Relaxed surfaces of Y2CB4 (Pbam)

Miller indices refer to the conventional cell with roughly a = 13.0 Å, b = 6.3 Å, c = 3.8 Å. A slab's termination, or an adsorbate's site, needn't be the most stable one. Unless it was free, the lattice is the bulk crystal's, which may come from another functional.

A (001) slab (32 B, 8 C and 16 Y atoms), relaxed in r2SCAN with the first 28 atoms held:
56
Lattice="6.2657 0 0 0 13.3219 0 0 0 21.0662" pbc="T T F"
Y 1.864 1.034 6.335
Y 4.997 5.627 6.335
Y 1.269 7.695 6.335
Y 4.402 12.288 6.335
Y 5.102 2.311 6.591
Y 1.969 4.349 6.591
Y 4.297 8.972 6.591
Y 1.164 11.01 6.591
B 5.304 0.398 8.322
B 3.664 0.793 8.322
C 0.367 1.202 8.322
B 3.003 2.543 8.322
B 0.978 2.668 8.322
B 4.11 3.993 8.322
B 6.135 4.117 8.322
C 3.499 5.459 8.322
B 0.531 5.868 8.322
B 2.171 6.263 8.322
B 4.095 7.059 8.322
B 5.735 7.454 8.322
C 2.766 7.863 8.322
B 0.13 9.204 8.322
B 2.155 9.329 8.322
B 5.288 10.654 8.322
B 3.263 10.778 8.322
C 5.899 12.12 8.322
B 2.602 12.529 8.322
B 0.962 12.924 8.322
Y 1.902 1.03 10.296
Y 5.127 2.348 10.331
Y 1.994 4.313 10.331
Y 5.035 5.631 10.296
Y 1.231 7.691 10.296
Y 4.271 9.009 10.331
Y 1.139 10.974 10.331
Y 4.364 12.292 10.296
B 3.65 0.768 12.104
B 3.151 2.467 12.069
B 0.896 2.656 12.121
B 4.029 4.005 12.121
B 0.019 4.194 12.069
B 0.517 5.893 12.104
B 5.749 7.429 12.104
B 6.247 9.128 12.069
B 2.236 9.317 12.121
B 5.369 10.666 12.121
B 3.114 10.855 12.069
B 2.616 12.554 12.104
C 0.345 1.246 12.209
C 3.478 5.415 12.209
C 2.788 7.907 12.209
C 5.92 12.076 12.209
B 5.391 0.302 12.291
B 2.258 6.359 12.291
B 4.007 6.963 12.291
B 0.875 13.02 12.291

A (001) slab (32 B, 8 C and 16 Y atoms), relaxed in r2SCAN with the first 28 atoms held:
56
Lattice="6.2657 0 0 0 13.3219 0 0 0 21.0662" pbc="T T F"
B 5.388 0.291 6.307
B 2.255 6.37 6.307
B 4.011 6.952 6.307
B 0.878 13.031 6.307
C 0.34 1.247 6.397
C 3.473 5.414 6.397
C 2.793 7.908 6.397
C 5.926 12.075 6.397
B 3.654 0.761 6.492
B 3.198 2.453 6.522
B 0.848 2.664 6.477
B 3.981 3.997 6.477
B 0.065 4.208 6.522
B 0.521 5.9 6.492
B 5.745 7.422 6.492
B 6.201 9.114 6.522
B 2.285 9.325 6.477
B 5.418 10.658 6.477
B 3.068 10.869 6.522
B 2.612 12.561 6.492
Y 1.909 1.037 8.322
Y 5.135 2.327 8.322
Y 2.002 4.334 8.322
Y 5.042 5.624 8.322
Y 1.224 7.698 8.322
Y 4.264 8.988 8.322
Y 1.131 10.995 8.322
Y 4.357 12.284 8.322
B 5.308 0.363 10.3
B 3.649 0.773 10.328
C 0.379 1.2 10.315
B 2.998 2.522 10.301
B 1.001 2.653 10.3
B 4.133 4.008 10.3
B 6.131 4.139 10.301
C 3.512 5.461 10.315
B 0.516 5.888 10.328
B 2.175 6.298 10.3
B 4.091 7.024 10.3
B 5.75 7.434 10.328
C 2.754 7.861 10.315
B 0.135 9.183 10.301
B 2.132 9.314 10.3
B 5.265 10.669 10.3
B 3.268 10.8 10.301
C 5.887 12.122 10.315
B 2.617 12.549 10.328
B 0.958 12.959 10.3
Y 5.106 2.305 12.001
Y 1.973 4.356 12.001
Y 4.292 8.966 12.001
Y 1.16 11.017 12.001
Y 1.871 1.039 12.306
Y 5.004 5.622 12.306
Y 1.262 7.7 12.306
Y 4.395 12.283 12.306

A (001) slab with O added as an adsorbate (32 B, 8 C, 1 O and 16 Y atoms), relaxed in r2SCAN with the first 28 atoms held:
57
Lattice="6.2657 0 0 0 13.3219 0 0 0 21.0662" pbc="T T F"
B 5.388 0.291 6.307
B 2.255 6.37 6.307
B 4.011 6.952 6.307
B 0.878 13.031 6.307
C 0.34 1.247 6.397
C 3.473 5.414 6.397
C 2.793 7.908 6.397
C 5.926 12.075 6.397
B 3.654 0.761 6.492
B 3.198 2.453 6.522
B 0.848 2.664 6.477
B 3.981 3.997 6.477
B 0.065 4.208 6.522
B 0.521 5.9 6.492
B 5.745 7.422 6.492
B 6.201 9.114 6.522
B 2.285 9.325 6.477
B 5.418 10.658 6.477
B 3.068 10.869 6.522
B 2.612 12.561 6.492
Y 1.909 1.037 8.322
Y 5.135 2.327 8.322
Y 2.002 4.334 8.322
Y 5.042 5.624 8.322
Y 1.224 7.698 8.322
Y 4.264 8.988 8.322
Y 1.131 10.995 8.322
Y 4.357 12.284 8.322
B 0.971 12.943 10.228
B 5.305 0.37 10.259
B 3.646 0.777 10.33
C 0.376 1.195 10.298
B 2.993 2.518 10.302
B 1 2.648 10.302
B 4.127 4.01 10.307
B 6.127 4.138 10.305
C 3.509 5.464 10.319
B 0.511 5.885 10.327
B 2.171 6.295 10.307
B 4.089 7.026 10.299
B 5.749 7.436 10.321
C 2.751 7.858 10.321
B 0.139 9.184 10.306
B 2.136 9.315 10.298
B 5.271 10.671 10.294
B 3.277 10.799 10.308
C 5.9 12.123 10.254
B 2.621 12.547 10.334
Y 5.092 2.303 11.971
Y 1.966 4.349 12.004
Y 4.287 8.969 11.993
Y 1.158 11.078 12.046
Y 4.994 5.611 12.306
Y 1.259 7.705 12.306
Y 4.553 12.345 12.346
Y 1.757 0.949 12.381
O 0.275 12.85 13.09

A (001) slab (32 B, 8 C and 16 Y atoms), relaxed in HSE06+D4 with the first 28 atoms held:
56
Lattice="6.2657 0 0 0 13.3219 0 0 0 21.0662" pbc="T T F"
B 5.388 0.291 6.307
B 2.255 6.37 6.307
B 4.011 6.952 6.307
B 0.878 13.031 6.307
C 0.34 1.247 6.397
C 3.473 5.414 6.397
C 2.793 7.908 6.397
C 5.926 12.075 6.397
B 3.654 0.761 6.492
B 3.198 2.453 6.522
B 0.848 2.664 6.477
B 3.981 3.997 6.477
B 0.065 4.208 6.522
B 0.521 5.9 6.492
B 5.745 7.422 6.492
B 6.201 9.114 6.522
B 2.285 9.325 6.477
B 5.418 10.658 6.477
B 3.068 10.869 6.522
B 2.612 12.561 6.492
Y 1.909 1.037 8.322
Y 5.135 2.327 8.322
Y 2.002 4.334 8.322
Y 5.042 5.624 8.322
Y 1.224 7.698 8.322
Y 4.264 8.988 8.322
Y 1.131 10.995 8.322
Y 4.357 12.284 8.322
B 5.303 0.37 10.256
B 3.647 0.774 10.295
C 0.372 1.199 10.268
B 2.987 2.523 10.264
B 0.995 2.652 10.26
B 4.128 4.009 10.26
B 6.12 4.138 10.264
C 3.505 5.462 10.268
B 0.514 5.887 10.295
B 2.17 6.291 10.256
B 4.095 7.031 10.256
B 5.752 7.435 10.295
C 2.761 7.859 10.268
B 0.146 9.184 10.264
B 2.138 9.313 10.26
B 5.271 10.67 10.26
B 3.278 10.799 10.264
C 5.894 12.123 10.268
B 2.619 12.548 10.295
B 0.962 12.952 10.256
Y 5.099 2.304 11.936
Y 1.966 4.357 11.936
Y 4.3 8.965 11.936
Y 1.167 11.018 11.936
Y 1.855 1.039 12.233
Y 4.988 5.622 12.233
Y 1.278 7.7 12.233
Y 4.411 12.283 12.233

A (001) slab with O added as an adsorbate (32 B, 8 C, 1 O and 16 Y atoms), relaxed in HSE06+D4 with the first 28 atoms held:
57
Lattice="6.2657 0 0 0 13.3219 0 0 0 21.0662" pbc="T T F"
B 5.388 0.291 6.307
B 2.255 6.37 6.307
B 4.011 6.952 6.307
B 0.878 13.031 6.307
C 0.34 1.247 6.397
C 3.473 5.414 6.397
C 2.793 7.908 6.397
C 5.926 12.075 6.397
B 3.654 0.761 6.492
B 3.198 2.453 6.522
B 0.848 2.664 6.477
B 3.981 3.997 6.477
B 0.065 4.208 6.522
B 0.521 5.9 6.492
B 5.745 7.422 6.492
B 6.201 9.114 6.522
B 2.285 9.325 6.477
B 5.418 10.658 6.477
B 3.068 10.869 6.522
B 2.612 12.561 6.492
Y 1.909 1.037 8.322
Y 5.135 2.327 8.322
Y 2.002 4.334 8.322
Y 5.042 5.624 8.322
Y 1.224 7.698 8.322
Y 4.264 8.988 8.322
Y 1.131 10.995 8.322
Y 4.357 12.284 8.322
B 6.127 4.136 10.247
B 0.521 5.879 10.215
B 0.957 12.952 10.24
B 5.301 0.363 10.261
B 3.648 0.772 10.29
C 0.371 1.194 10.263
B 2.981 2.527 10.264
B 0.999 2.651 10.282
B 4.106 4.009 10.253
C 3.503 5.461 10.27
B 2.164 6.282 10.252
B 4.094 7.022 10.259
B 5.755 7.43 10.286
C 2.762 7.856 10.262
B 0.151 9.181 10.26
B 2.143 9.306 10.255
B 5.272 10.67 10.264
B 3.272 10.792 10.258
C 5.889 12.123 10.27
B 2.613 12.541 10.287
Y 5.083 2.28 11.927
Y 4.309 8.981 11.927
Y 1.155 11.018 11.933
Y 1.894 4.411 12.01
Y 1.857 1.035 12.223
Y 4.391 12.269 12.243
Y 5.056 5.609 12.3
Y 1.289 7.615 12.303
O 0.695 5.783 13.215

A (001) slab with O added as an adsorbate (32 B, 8 C, 1 O and 16 Y atoms), relaxed in HSE06+D4 with the first 28 atoms held:
57
Lattice="6.2657 0 0 0 13.3219 0 0 0 21.0662" pbc="T T F"
B 5.388 0.291 6.307
B 2.255 6.37 6.307
B 4.011 6.952 6.307
B 0.878 13.031 6.307
C 0.34 1.247 6.397
C 3.473 5.414 6.397
C 2.793 7.908 6.397
C 5.926 12.075 6.397
B 3.654 0.761 6.492
B 3.198 2.453 6.522
B 0.848 2.664 6.477
B 3.981 3.997 6.477
B 0.065 4.208 6.522
B 0.521 5.9 6.492
B 5.745 7.422 6.492
B 6.201 9.114 6.522
B 2.285 9.325 6.477
B 5.418 10.658 6.477
B 3.068 10.869 6.522
B 2.612 12.561 6.492
Y 1.909 1.037 8.322
Y 5.135 2.327 8.322
Y 2.002 4.334 8.322
Y 5.042 5.624 8.322
Y 1.224 7.698 8.322
Y 4.264 8.988 8.322
Y 1.131 10.995 8.322
Y 4.357 12.284 8.322
B 5.305 0.375 10.22
C 5.907 12.123 10.21
B 0.973 12.938 10.186
B 3.646 0.778 10.293
C 0.371 1.195 10.259
B 2.981 2.519 10.263
B 0.994 2.648 10.264
B 4.123 4.009 10.273
B 6.119 4.134 10.268
C 3.504 5.464 10.279
B 0.513 5.883 10.293
B 2.17 6.29 10.266
B 4.093 7.031 10.261
B 5.75 7.436 10.288
C 2.759 7.857 10.281
B 0.149 9.188 10.268
B 2.143 9.315 10.259
B 5.276 10.67 10.256
B 3.291 10.795 10.267
B 2.623 12.546 10.298
Y 5.081 2.306 11.908
Y 1.965 4.347 11.943
Y 4.293 8.969 11.933
Y 1.169 11.075 11.979
Y 4.984 5.612 12.237
Y 1.273 7.707 12.235
Y 1.747 0.938 12.313
Y 4.574 12.349 12.279
O 0.293 12.823 13.025
